Relaxed structures from a DFT study of the gas-phase addition MoO2(acac)2 + H2 → MoH(O)(acac)2(OH); acac: acetylacetonate

They can include metastable forms and fragments. Learned potentials proposed many of the starting structures.

A free molecule (10 C, 16 H, 1 Mo and 6 O atoms, singlet), relaxed in ωB97X-D3(BJ):
33
pbc="F F F"
Mo 1.362 -0.659 -0.144
C 0.193 2.588 -2.974
H 0.979 2.421 -3.727
H -0.706 2.053 -3.316
H -0.022 3.661 -2.896
C 0.642 1.992 -1.664
O 0.931 0.763 -1.703
C 0.752 2.808 -0.519
H 0.466 3.857 -0.583
C 1.347 2.338 0.643
C 1.621 3.252 1.805
H 2.699 3.235 2.029
H 1.094 2.867 2.692
H 1.302 4.283 1.607
O 1.729 1.123 0.819
C -3.015 -0.324 0.768
H -2.927 0.225 1.718
H -3.83 -1.055 0.843
H -3.249 0.413 -0.015
C -1.681 -0.962 0.457
O -0.717 -0.153 0.307
C -1.596 -2.366 0.383
H -2.512 -2.928 0.561
C -0.424 -3.118 0.185
C -0.485 -4.622 0.278
H -0.013 -5.062 -0.613
H 0.105 -4.939 1.153
H -1.513 -4.994 0.379
O 0.737 -2.667 -0.068
H 0.52 -1.237 -1.426
O 1.494 -1.253 1.676
H 1.897 -0.541 2.191
O 2.821 -1 -0.846
